Relaxed surfaces of Mn3Cr2 (I4/mmm)

Miller indices refer to the conventional cell with roughly a = 3.0 Å, c = 15.3 Å. A slab's termination, or an adsorbate's site, needn't be the most stable one. Unless it was free, the lattice is the bulk crystal's, which may come from another functional.

A (110) slab (10 Cr and 15 Mn atoms, net moment 19 μB), relaxed in r2SCAN+rVV10:
25
Lattice="4.2057 0 0 -2.1029 7.4891 0 0 0 22.6915" pbc="T T F"
Mn 0 0 7.012
Mn 0 2.899 7.092
Mn 2.103 4.59 7.092
Cr 2.103 1.523 7.163
Cr 0 5.966 7.163
Mn 2.103 0 9.25
Cr 0 1.495 9.244
Mn 2.103 2.94 9.225
Mn 0 4.549 9.225
Cr 2.103 5.994 9.244
Mn 0 0 11.346
Cr 2.103 1.507 11.346
Mn 0 2.947 11.346
Mn 2.103 4.542 11.346
Cr 0 5.982 11.346
Mn 2.103 0 13.442
Cr 0 1.495 13.447
Cr 2.103 5.994 13.447
Mn 2.103 2.94 13.466
Mn 0 4.549 13.466
Cr 2.103 1.523 15.529
Cr 0 5.966 15.529
Mn 0 2.899 15.599
Mn 2.103 4.59 15.599
Mn 0 0 15.679

A (001) slab (4 Cr and 6 Mn atoms, net moment 7.9 μB), relaxed in r2SCAN+rVV10 with the first 4 atoms held:
10
Lattice="2.9739 0 0 0 2.9739 0 0 0 27.8287" pbc="T T F"
Mn 1.487 1.487 11.591
Mn 0 0 13.2
Cr 1.487 1.487 14.629
Mn 0 0 16.14
Cr 0 0 7.108
Mn 1.487 1.487 8.631
Cr 0 0 10.168
Cr 1.487 1.487 17.663
Mn 0 0 19.181
Mn 1.487 1.487 20.87

A (105) slab (10 Cr and 15 Mn atoms, net moment 20 μB), relaxed in r2SCAN+rVV10:
25
Lattice="2.9739 0 0 -1.487 10.5528 0 0 0 22.7998" pbc="T T F"
Mn 0 2.004 7.1
Mn 1.487 8.439 7.1
Mn 1.487 4.277 7.206
Cr 0 6.336 7.185
Cr 0 10.544 7.191
Mn 1.487 10.528 9.221
Mn 1.487 2.166 9.291
Cr 0 4.223 9.285
Mn 1.487 6.353 9.293
Cr 0 8.47 9.283
Mn 1.487 0.088 11.43
Cr 0 2.152 11.387
Mn 1.487 4.267 11.4
Cr 0 6.383 11.413
Mn 1.487 8.447 11.37
Cr 0 0.064 13.516
Mn 1.487 2.182 13.507
Cr 0 4.311 13.515
Mn 1.487 6.368 13.509
Mn 0 8.56 13.579
Cr 0 2.199 15.615
Mn 1.487 4.257 15.594
Cr 1.487 8.543 15.609
Mn 1.487 0.095 15.7
Mn 0 6.53 15.7

A (103) slab (10 Cr and 15 Mn atoms, net moment 20.7 μB), relaxed in r2SCAN+rVV10 with the first 9 atoms held:
25
Lattice="2.9739 0 0 -1.487 8.717 0 0 0 26.509" pbc="T T F"
Mn 1.487 0.103 11.25
Mn 1.487 6.678 11.704
Cr 0 4.689 12.25
Mn 1.487 2.629 12.754
Cr 0 0.57 13.259
Mn 0 7.298 13.805
Mn 1.487 5.156 14.259
Cr 0 3.167 14.805
Mn 1.487 1.108 15.309
Cr 0 8.113 7.107
Mn 1.487 5.856 7.564
Cr 0 3.744 8.104
Mn 1.487 1.649 8.532
Mn 1.487 8.175 9.181
Cr 0 6.235 9.682
Mn 1.487 4.166 10.166
Cr 0 2.086 10.653
Cr 1.487 7.761 15.823
Mn 0 5.765 16.388
Mn 1.487 3.606 16.865
Cr 0 1.604 17.348
Mn 0 8.259 17.905
Cr 1.487 6.18 18.377
Mn 0 4.196 19.035
Mn 1.487 1.927 19.428

A (101) slab (8 Cr and 12 Mn atoms, net moment 17 μB), relaxed in r2SCAN+rVV10:
20
Lattice="2.9739 0 0 -1.487 7.6353 0 0 0 25.3593" pbc="T T F"
Cr 1.487 1.464 7.024
Mn 1.487 4.204 7.614
Mn 1.487 7.123 8.209
Mn 0 2.287 8.903
Cr 0 5.292 9.422
Cr 1.487 0.591 10.047
Mn 1.487 3.606 10.651
Mn 1.487 6.472 11.223
Mn 0 1.733 11.776
Cr 0 4.712 12.38
Cr 1.487 0.028 12.98
Mn 1.487 3.007 13.583
Mn 1.487 5.903 14.137
Mn 0 1.133 14.708
Cr 0 4.148 15.313
Cr 0 7.083 15.937
Mn 1.487 2.453 16.457
Mn 1.487 5.252 17.15
Mn 0 0.535 17.745
Cr 0 3.275 18.335

A (107) slab (12 Cr and 18 Mn atoms, net moment 23.5 μB), relaxed in r2SCAN+rVV10 with the first 12 atoms held:
30
Lattice="2.9739 0 0 -1.487 12.8229 0 0 0 24.4094" pbc="T T F"
Mn 0 9.445 10.322
Cr 1.487 11.486 10.614
Mn 1.487 0.753 10.972
Cr 0 2.842 11.33
Mn 1.487 4.884 11.622
Mn 0 7.031 12.059
Cr 1.487 9.072 12.351
Mn 0 11.162 12.709
Cr 0 0.428 13.067
Mn 1.487 2.47 13.359
Mn 0 4.617 13.796
Cr 1.487 6.658 14.088
Cr 0 3.384 7.111
Mn 1.487 5.499 7.435
Cr 0 7.587 7.837
Mn 1.487 9.59 8.132
Mn 0 11.831 8.559
Cr 0 1.044 8.904
Mn 1.487 3.144 9.227
Cr 0 5.22 9.581
Mn 1.487 7.289 9.853
Mn 0 8.772 14.46
Cr 1.487 10.887 14.803
Mn 1.487 0.109 15.137
Mn 0 2.26 15.564
Cr 1.487 4.26 15.802
Mn 0 6.35 16.261
Cr 1.487 8.49 16.538
Mn 0 10.62 16.897
Mn 0 0.202 17.316

A (215) slab (18 Cr and 27 Mn atoms, net moment 36.8 μB), relaxed in r2SCAN+rVV10:
45
Lattice="6.6499 0 0 -3.3249 8.194 0 0 0 24.0493" pbc="T T F"
Mn 3.86 0.431 7.122
Mn 1.184 3.647 7.136
Mn 3.16 5.448 7.104
Cr -0.796 2.094 7.186
Cr -1.373 6.865 7.204
Mn 1.304 1.045 8.319
Cr 3.254 2.723 8.347
Mn -1.371 4.307 8.378
Mn 0.689 6.064 8.367
Cr 2.62 7.6 8.371
Mn 5.31 1.616 9.578
Cr 0.641 3.268 9.584
Mn 2.654 4.837 9.614
Mn -2.011 6.598 9.561
Cr -0.006 8.172 9.587
Cr 0.669 0.525 10.798
Mn 2.669 2.157 10.802
Cr 4.655 3.805 10.808
Mn -0.009 5.387 10.832
Mn 1.995 7.124 10.785
Cr 4.658 1.051 12.024
Mn 0 2.698 12.025
Cr 1.992 4.345 12.026
Mn 3.992 5.926 12.04
Mn -0.667 7.664 12.01
Mn 0.009 0.01 13.217
Cr 1.995 1.592 13.241
Mn 3.981 3.24 13.247
Cr -0.669 4.872 13.251
Mn 1.33 6.467 13.265
Mn 3.996 0.56 14.435
Cr -0.641 2.128 14.466
Mn 1.34 3.781 14.471
Cr 3.331 5.419 14.462
Mn -1.314 6.992 14.488
Mn 1.371 1.089 15.672
Cr 3.396 2.674 15.702
Mn -1.304 4.352 15.731
Cr 0.704 5.99 15.678
Mn 2.636 7.526 15.682
Cr -1.952 6.726 16.845
Mn 5.466 1.75 16.914
Cr 0.796 3.303 16.863
Mn 2.79 4.966 16.927
Mn 0.165 8.143 16.945

A (112) slab (12 Cr and 18 Mn atoms, net moment 24.8 μB), relaxed in r2SCAN+rVV10:
30
Lattice="4.2057 0 0 0 7.7787 0 0 0 25.9927" pbc="T T F"
Mn 0 3.92 7.046
Cr 2.103 5.277 7.565
Mn 0 6.718 7.824
Cr 2.103 0.416 8.354
Mn 0 1.647 8.77
Mn 2.103 3.249 9.121
Cr 0 4.634 9.524
Mn 2.103 6.104 9.96
Cr 0 7.513 10.366
Mn 2.103 1.14 10.753
Mn 0 2.685 11.194
Cr 2.103 4.058 11.567
Mn 0 5.507 11.98
Cr 2.103 6.956 12.397
Mn 0 0.559 12.772
Mn 2.103 2.104 13.22
Cr 0 3.485 13.595
Mn 2.103 4.934 14.013
Cr 0 6.384 14.426
Mn 2.103 7.756 14.799
Mn 0 1.523 15.239
Cr 2.103 2.928 15.627
Mn 0 4.337 16.033
Cr 2.103 5.808 16.468
Mn 0 7.192 16.872
Mn 2.103 1.016 17.223
Cr 0 2.247 17.638
Mn 2.103 3.723 18.169
Cr 0 5.164 18.428
Mn 2.103 6.522 18.946

A (1 1 10) slab (18 Cr and 27 Mn atoms, net moment 36.3 μB), relaxed in r2SCAN+rVV10:
45
Lattice="4.2057 0 0 0 12.9088 0 0 0 24.1298" pbc="T T F"
Mn 0 1.444 7.076
Mn 0 4.196 7.17
Cr 0 6.78 7.211
Mn 0 9.314 7.182
Cr 0 11.903 7.19
Mn 2.103 12.831 8.254
Cr 2.103 5.073 8.366
Mn 2.103 7.723 8.369
Cr 2.103 10.26 8.404
Mn 2.103 2.522 8.471
Mn 0 11.147 9.543
Mn 0 0.869 9.632
Cr 0 3.434 9.6
Mn 0 6.036 9.606
Cr 0 8.608 9.633
Cr 2.103 1.745 10.846
Mn 2.103 4.35 10.832
Cr 2.103 6.919 10.834
Mn 2.103 9.453 10.792
Mn 2.103 12.114 10.847
Mn 0 7.753 12.034
Cr 0 0.045 12.061
Mn 0 2.632 12.065
Cr 0 5.219 12.068
Mn 0 10.42 12.096
Mn 2.103 0.914 13.298
Cr 2.103 3.519 13.283
Mn 2.103 6.059 13.283
Mn 2.103 8.719 13.338
Cr 2.103 11.254 13.296
Cr 0 1.83 14.529
Mn 0 4.395 14.498
Cr 0 9.565 14.497
Mn 0 12.137 14.524
Mn 0 7.026 14.586
Mn 2.103 2.742 15.659
Cr 2.103 7.913 15.725
Cr 2.103 0.191 15.764
Mn 2.103 10.45 15.761
Mn 2.103 5.341 15.876
Cr 0 6.27 16.94
Mn 0 8.859 16.948
Cr 0 11.393 16.919
Mn 0 1.068 16.96
Mn 0 3.82 17.053

A (100) slab (14 Cr and 21 Mn atoms, net moment 29.3 μB), relaxed in r2SCAN+rVV10:
35
Lattice="2.9739 0 0 0 14.9782 0 0 0 23.2017" pbc="T T F"
Cr 0 5.87 7.047
Cr 0 9.108 7.047
Mn 0 0 7.092
Mn 0 2.995 7.076
Mn 0 11.983 7.076
Mn 1.487 7.489 8.533
Cr 1.487 1.51 8.59
Cr 1.487 13.468 8.59
Mn 1.487 4.577 8.69
Mn 1.487 10.401 8.69
Mn 0 0 10.127
Mn 0 2.934 10.114
Cr 0 6.006 10.12
Cr 0 8.973 10.12
Mn 0 12.044 10.114
Cr 1.487 1.506 11.601
Mn 1.487 4.539 11.601
Mn 1.487 7.489 11.601
Mn 1.487 10.439 11.601
Cr 1.487 13.472 11.601
Mn 0 0 13.075
Mn 0 2.934 13.088
Cr 0 6.006 13.082
Cr 0 8.973 13.082
Mn 0 12.044 13.088
Mn 1.487 4.577 14.512
Mn 1.487 10.401 14.512
Cr 1.487 1.51 14.612
Cr 1.487 13.468 14.612
Mn 1.487 7.489 14.669
Mn 0 0 16.11
Mn 0 2.995 16.126
Mn 0 11.983 16.126
Cr 0 5.87 16.155
Cr 0 9.108 16.155

A (102) slab (32 Cr and 48 Mn atoms, net moment 68.9 μB), relaxed in r2SCAN+rVV10:
80
Lattice="2.9739 0 0 0 32.2318 0 0 0 25.3358" pbc="T T F"
Mn 0 0.132 6.932
Mn 1.487 5.127 7.404
Mn 1.487 21.076 7.419
Cr 0 25.809 7.577
Cr 0 9.9 7.732
Cr 1.487 14.331 7.849
Cr 1.487 30.378 7.775
Mn 0 2.826 8.054
Mn 0 18.796 8.129
Mn 1.487 23.729 8.484
Mn 0 28.355 8.518
Mn 1.487 7.769 8.559
Mn 0 12.386 8.738
Cr 1.487 0.91 8.891
Cr 1.487 16.978 9.114
Cr 0 5.73 9.338
Cr 0 21.722 9.342
Mn 1.487 26.298 9.605
Mn 0 31.133 9.727
Mn 1.487 10.295 9.775
Mn 0 14.988 9.927
Mn 1.487 3.759 10.058
Mn 1.487 19.783 10.135
Cr 0 24.464 10.486
Cr 0 8.427 10.589
Cr 1.487 29.133 10.555
Mn 0 1.68 10.8
Cr 1.487 13.022 10.822
Mn 0 17.734 10.97
Mn 1.487 6.464 11.337
Mn 1.487 22.529 11.315
Mn 0 27.302 11.564
Cr 1.487 31.986 11.649
Mn 0 11.192 11.802
Cr 1.487 15.836 11.897
Cr 0 4.487 12.021
Cr 0 20.573 12.076
Mn 1.487 25.272 12.386
Mn 1.487 9.149 12.532
Mn 0 30.038 12.542
Mn 1.487 2.577 12.804
Mn 0 13.919 12.794
Mn 1.487 18.685 12.95
Cr 0 7.239 13.315
Cr 0 23.385 13.26
Cr 1.487 28.122 13.439
Mn 0 0.534 13.534
Cr 1.487 11.972 13.686
Mn 0 16.655 13.772
Mn 1.487 5.262 13.999
Mn 1.487 21.429 14.021
Mn 0 26.223 14.366
Mn 0 10.046 14.536
Cr 1.487 30.935 14.513
Cr 0 3.299 14.747
Cr 1.487 14.824 14.781
Cr 0 19.494 14.849
Mn 1.487 24.175 15.201
Mn 1.487 7.967 15.278
Mn 0 28.97 15.409
Mn 1.487 1.431 15.561
Mn 0 12.825 15.608
Mn 1.487 17.659 15.731
Cr 0 5.996 15.998
Cr 0 22.235 15.994
Cr 1.487 26.98 16.222
Cr 1.487 10.815 16.445
Mn 0 31.571 16.597
Mn 1.487 3.957 16.777
Mn 0 15.602 16.818
Mn 1.487 20.228 16.852
Mn 0 25.161 17.207
Mn 0 8.9 17.281
Cr 1.487 29.627 17.487
Cr 0 1.825 17.604
Cr 1.487 13.58 17.561
Cr 0 18.149 17.759
Mn 1.487 6.599 17.931
Mn 1.487 22.881 17.917
Mn 0 11.594 18.404
